Relaxed crystal structures

CsLiPtS2 (Fmmm), relaxed in r2SCAN+rVV10:
{"group": "Fmmm", "cell": {"a": 12.618, "b": 5.829, "c": 12.703}, "sites": [["Pt", "8c", 0, 0.25, 0.25], ["Li", "8f", 0.25, 0.25, 0.25], ["S", "16n", 0.1222, 0, 0.1653], ["Cs", "8g", 0.3568, 0, 0]]}

KNaPtS2 (Cmc21), relaxed in r2SCAN+rVV10:
{"group": "Cmc2_1", "cell": {"a": 3.6, "b": 10.971, "c": 11.066}, "sites": [["Pt", "4a", 0, 0.8647, 0], ["S", "4a", 0, 0.4489, 0.1104], ["S", "4a", 0, 0.2775, 0.8912], ["K", "4a", 0, 0.169, 0.1662], ["Na", "4a", 0, 0.567, 0.8772]]}

CsNaPtS2 (Cmc21), relaxed in r2SCAN+rVV10:
{"group": "Cmc2_1", "cell": {"a": 3.629, "b": 10.388, "c": 14.337}, "sites": [["Pt", "4a", 0, 0.8484, 0], ["S", "4a", 0, 0.4188, 0.0925], ["S", "4a", 0, 0.2827, 0.9038], ["Cs", "4a", 0, 0.1404, 0.2049], ["Na", "4a", 0, 0.573, 0.9377]]}

RbNaPtS2 (Cmc21), relaxed in r2SCAN+rVV10:
{"group": "Cmc2_1", "cell": {"a": 3.617, "b": 11.272, "c": 11.453}, "sites": [["Pt", "4a", 0, 0.8622, 0], ["S", "4a", 0, 0.4463, 0.1043], ["S", "4a", 0, 0.2746, 0.8974], ["Rb", "4a", 0, 0.1672, 0.1712], ["Na", "4a", 0, 0.5678, 0.8831]]}
